Relaxed crystal structures

Li2NbO3 (Immm), relaxed in r2SCAN+rVV10:
{"group": "Immm", "cell": {"a": 2.874, "b": 4.004, "c": 9.445}, "sites": [["Li", "4i", 0, 0, 0.3112], ["Nb", "2a", 0, 0, 0], ["O", "2d", 0.5, 0, 0.5], ["O", "4j", 0.5, 0, 0.1613]]}

Rb2HfO3 (Cmcm), relaxed in r2SCAN+rVV10:
{"group": "Cmcm", "cell": {"a": 10.647, "b": 7.352, "c": 5.805}, "sites": [["Rb", "8g", 0.1621, 0.6429, 0.25], ["Hf", "4c", 0, 0.0866, 0.25], ["O", "8e", 0.1251, 0, 0], ["O", "4c", 0, 0.345, 0.25]]}

Tl2HfO3 (Pnma), relaxed in r2SCAN+rVV10:
{"group": "Pnma", "cell": {"a": 12.877, "b": 3.898, "c": 9.921}, "sites": [["Tl", "4c", 0.103, 0.25, 0.1185], ["Tl", "4c", 0.1593, 0.25, 0.7437], ["Hf", "4c", 0.4017, 0.25, 0.9474], ["O", "4c", 0.0481, 0.25, 0.4429], ["O", "4c", 0.2943, 0.25, 0.0807], ["O", "4c", 0.3404, 0.25, 0.7668]]}

Cs2TiO3 (Cmcm), relaxed in r2SCAN+rVV10:
{"group": "Cmcm", "cell": {"a": 12.72, "b": 7.029, "c": 6.136}, "sites": [["Cs", "8g", 0.1557, 0.2979, 0.25], ["Ti", "4c", 0, 0.8443, 0.25], ["O", "4a", 0, 0, 0], ["O", "8g", 0.1155, 0.7049, 0.25]]}

Cs2ZrO3 (Cmcm), relaxed in r2SCAN+rVV10:
{"group": "Cmcm", "cell": {"a": 12.892, "b": 7.303, "c": 6.457}, "sites": [["Cs", "8g", 0.1584, 0.3012, 0.25], ["Zr", "4c", 0, 0.8343, 0.25], ["O", "4a", 0, 0, 0], ["O", "8g", 0.124, 0.6891, 0.25]]}

Cs2ZrO3 (Cmce), relaxed in r2SCAN+rVV10:
{"group": "Cmce", "cell": {"a": 6.436, "b": 12.735, "c": 14.112}, "sites": [["Cs", "8f", 0, 0.0565, 0.1342], ["Cs", "8f", 0, 0.3751, 0.0741], ["Zr", "8f", 0, 0.248, 0.3312], ["O", "8e", 0.25, 0.2821, 0.25], ["O", "8f", 0, 0.3338, 0.4429], ["O", "8f", 0, 0.1017, 0.3628]]}

Cs2ZrO3 (Cmme), relaxed in r2SCAN+rVV10:
{"group": "Cmme", "cell": {"a": 13.186, "b": 6.445, "c": 7.198}, "sites": [["Cs", "8n", 0.1566, 0.25, 0.7112], ["Zr", "4g", 0, 0.25, 0.1694], ["O", "4c", 0, 0, 0], ["O", "8n", 0.1215, 0.25, 0.3158]]}

Cs2HfO3 (Cmce), relaxed in r2SCAN+rVV10:
{"group": "Cmce", "cell": {"a": 6.392, "b": 12.704, "c": 14.108}, "sites": [["Cs", "8f", 0, 0.0563, 0.1333], ["Cs", "8f", 0, 0.374, 0.0726], ["Hf", "8f", 0, 0.2473, 0.3294], ["O", "8e", 0.25, 0.2801, 0.25], ["O", "8f", 0, 0.3328, 0.4405], ["O", "8f", 0, 0.1018, 0.362]]}

Cs2HfO3 (Pnma), relaxed in r2SCAN+rVV10:
{"group": "Pnma", "cell": {"a": 13.638, "b": 4.159, "c": 10.425}, "sites": [["Cs", "4c", 0.0946, 0.25, 0.101], ["Cs", "4c", 0.1761, 0.25, 0.7343], ["Hf", "4c", 0.4125, 0.25, 0.9471], ["O", "4c", 0.0547, 0.25, 0.4696], ["O", "4c", 0.2937, 0.25, 0.0459], ["O", "4c", 0.3899, 0.25, 0.7652]]}

Cs2HfO3 (Pnma), relaxed in r2SCAN+rVV10:
{"group": "Pnma", "cell": {"a": 7.538, "b": 5.815, "c": 12.178}, "sites": [["Cs", "4c", 0.2322, 0.25, 0.7518], ["Cs", "4c", 0.5074, 0.25, 1.0914], ["Hf", "4c", 0.0232, 0.25, 0.0496], ["O", "4c", 0.1197, 0.25, 0.1947], ["O", "8d", 0.1664, 0.0045, 0.963]]}

Tl2HfO3 (P21), relaxed in r2SCAN+rVV10:
{"group": "P2_1", "cell": {"a": 7.777, "b": 5.651, "c": 5.744, "beta": 108.59}, "sites": [["Tl", "2a", 0.8072, 0.2459, 0.3933], ["Tl", "2a", 0.5092, 0.31, 0.7659], ["Hf", "2a", 0.0963, 0.2264, 0.019], ["O", "2a", 0.3481, 0.2026, 0.0433], ["O", "2a", 0.0335, -0.0233, 0.2379], ["O", "2a", 0.96, -0.018, 0.7608]]}

Tl2HfO3 (P-3), relaxed in r2SCAN+rVV10:
{"group": "P-3", "cell": {"a": 5.605, "c": 8.175}, "sites": [["Tl", "2c", 0, 0, 0.2776], ["Tl", "2d", "1/3", "2/3", 0.3818], ["Hf", "2d", "1/3", "2/3", 0.9766], ["O", "6g", 0.3874, -0.0152, 0.1439]]}
